Relaxed surfaces of LaBi2CuBr2O4 (I-4m2)

Miller indices refer to the conventional cell with roughly a = 4.0 Å, c = 24.6 Å. A slab's termination, or an adsorbate's site, needn't be the most stable one. Unless it was free, the lattice is the bulk crystal's, which may come from another functional.

A (001) slab with H2O added as an adsorbate (Bi8Br8Cu4H2La4O17), relaxed in r2SCAN with the first 22 atoms held:
43
Lattice="5.614 5.614 0 -5.614 5.614 0 0 0 27.9689" pbc="T T F"
Cu 1.403 1.403 7.833
Cu 1.403 7.017 7.833
Br -0.168 2.975 7.88
Br -2.639 5.446 7.88
Br 2.975 5.446 7.88
Br -0.168 8.589 7.88
Bi -2.805 2.808 10.157
Bi 2.809 2.808 10.157
Bi -0.002 5.613 10.157
Bi 5.612 5.613 10.157
O -1.403 1.403 11.206
O 1.403 1.403 11.227
O -4.21 4.21 11.206
O -1.403 4.21 11.227
O 1.403 4.21 11.206
O 4.21 4.21 11.227
O -1.403 7.017 11.206
O 1.403 7.017 11.227
La 0.002 2.807 12.734
La -2.809 5.614 12.734
La 2.805 5.614 12.734
La 0.002 8.421 12.734
O -4.211 4.211 14.241
O 1.406 4.207 14.242
O -1.402 7.016 14.236
O -1.41 1.41 14.257
O -1.406 4.21 14.256
O -4.209 7.016 14.264
O 1.404 7.02 14.258
O -1.402 9.823 14.263
Bi -2.823 2.823 15.324
Bi -0.002 5.616 15.303
Bi -2.793 8.407 15.313
Bi 0.005 11.221 15.31
Br -2.625 5.735 17.427
Br -0.123 8.235 17.425
Br -0.17 2.648 17.685
Cu 1.407 4.208 17.686
Br 2.968 5.786 17.679
Cu 1.161 10.064 17.854
H 0.338 0.727 19.41
H 4.876 5.259 19.405
O 0.216 11.001 19.51

A (001) slab with NH3 added as an adsorbate (Bi8Br8Cu4H3La4NO16), relaxed in r2SCAN with the first 22 atoms held:
44
Lattice="5.614 5.614 0 -5.614 5.614 0 0 0 27.9689" pbc="T T F"
Cu 1.403 1.403 7.833
Cu 1.403 7.017 7.833
Br -0.168 2.975 7.88
Br -2.639 5.446 7.88
Br 2.975 5.446 7.88
Br -0.168 8.589 7.88
Bi -2.805 2.808 10.157
Bi 2.809 2.808 10.157
Bi -0.002 5.613 10.157
Bi 5.612 5.613 10.157
O -1.403 1.403 11.206
O 1.403 1.403 11.227
O -4.21 4.21 11.206
O -1.403 4.21 11.227
O 1.403 4.21 11.206
O 4.21 4.21 11.227
O -1.403 7.017 11.206
O 1.403 7.017 11.227
La 0.002 2.807 12.734
La -2.809 5.614 12.734
La 2.805 5.614 12.734
La 0.002 8.421 12.734
O -1.403 1.403 14.235
O 1.404 4.21 14.243
O 1.403 1.402 14.261
O -4.214 4.214 14.251
O -1.405 4.21 14.253
O 4.212 4.211 14.26
O -1.396 7.01 14.26
O 1.404 7.019 14.254
Bi -0.017 0.016 15.313
Bi -2.801 2.801 15.3
Bi 2.802 2.814 15.314
Bi 0.016 5.597 15.325
Br -0.097 2.776 17.347
Br 2.835 5.721 17.347
Br -2.636 5.759 17.697
Br -0.166 8.246 17.708
Cu 1.401 9.814 17.679
Cu 1.85 3.772 18.179
H -3.002 7.535 19.706
N 2.675 2.931 19.803
H -1.951 8.773 19.846
H 2.248 3.192 20.684

A (001) slab with H2O added as an adsorbate (Bi8Br8Cu4H2La4O17), relaxed in HSE06+D4 with the first 22 atoms held:
43
Lattice="5.614 5.614 0 -5.614 5.614 0 0 0 27.9689" pbc="T T F"
Cu 1.403 1.403 7.833
Cu 1.403 7.017 7.833
Br -0.168 2.975 7.88
Br -2.639 5.446 7.88
Br 2.975 5.446 7.88
Br -0.168 8.589 7.88
Bi -2.805 2.808 10.157
Bi 2.809 2.808 10.157
Bi -0.002 5.613 10.157
Bi 5.612 5.613 10.157
O -1.403 1.403 11.206
O 1.403 1.403 11.227
O -4.21 4.21 11.206
O -1.403 4.21 11.227
O 1.403 4.21 11.206
O 4.21 4.21 11.227
O -1.403 7.017 11.206
O 1.403 7.017 11.227
La 0.002 2.807 12.734
La -2.809 5.614 12.734
La 2.805 5.614 12.734
La 0.002 8.421 12.734
O -1.408 1.409 14.234
O 1.404 1.403 14.233
O -4.213 4.212 14.217
O -1.405 4.209 14.225
O 1.407 4.208 14.222
O 4.211 4.21 14.232
O -1.403 7.017 14.209
O 1.404 7.019 14.227
Bi -2.824 2.825 15.279
Bi -0.008 5.621 15.253
Bi -2.789 8.403 15.265
Bi 0.002 11.225 15.262
Br -2.647 5.698 17.293
Br -0.086 8.262 17.294
Br -0.172 2.644 17.568
Br 2.971 5.787 17.569
Cu 1.405 4.21 17.7
Cu -4.497 4.497 17.962
H 0.243 0.837 19.368
H 4.782 5.374 19.372
O -5.499 5.504 19.507

A (001) slab with NH3 added as an adsorbate (Bi8Br8Cu4H3La4NO16), relaxed in HSE06+D4 with the first 22 atoms held:
44
Lattice="5.614 5.614 0 -5.614 5.614 0 0 0 27.9689" pbc="T T F"
Cu 1.403 1.403 7.833
Cu 1.403 7.017 7.833
Br -0.168 2.975 7.88
Br -2.639 5.446 7.88
Br 2.975 5.446 7.88
Br -0.168 8.589 7.88
Bi -2.805 2.808 10.157
Bi 2.809 2.808 10.157
Bi -0.002 5.613 10.157
Bi 5.612 5.613 10.157
O -1.403 1.403 11.206
O 1.403 1.403 11.227
O -4.21 4.21 11.206
O -1.403 4.21 11.227
O 1.403 4.21 11.206
O 4.21 4.21 11.227
O -1.403 7.017 11.206
O 1.403 7.017 11.227
La 0.002 2.807 12.734
La -2.809 5.614 12.734
La 2.805 5.614 12.734
La 0.002 8.421 12.734
O -1.403 1.402 14.21
O 1.402 1.401 14.232
O -4.214 4.215 14.229
O -1.407 4.208 14.223
O 1.406 4.208 14.214
O 4.212 4.213 14.231
O -1.4 7.014 14.233
O 1.405 7.02 14.224
Bi -0.019 0.019 15.264
Bi -2.8 2.799 15.251
Bi 2.803 2.811 15.263
Bi 0.018 5.594 15.278
Br -0.089 2.796 17.241
Br 2.827 5.699 17.246
Br -2.62 5.774 17.596
Br -0.147 8.247 17.569
Cu -4.205 4.216 17.691
Cu 1.831 3.775 18.193
H -1.839 8.635 19.616
H -3.033 7.536 19.739
N 2.774 2.918 19.75
H 2.538 3.284 20.663
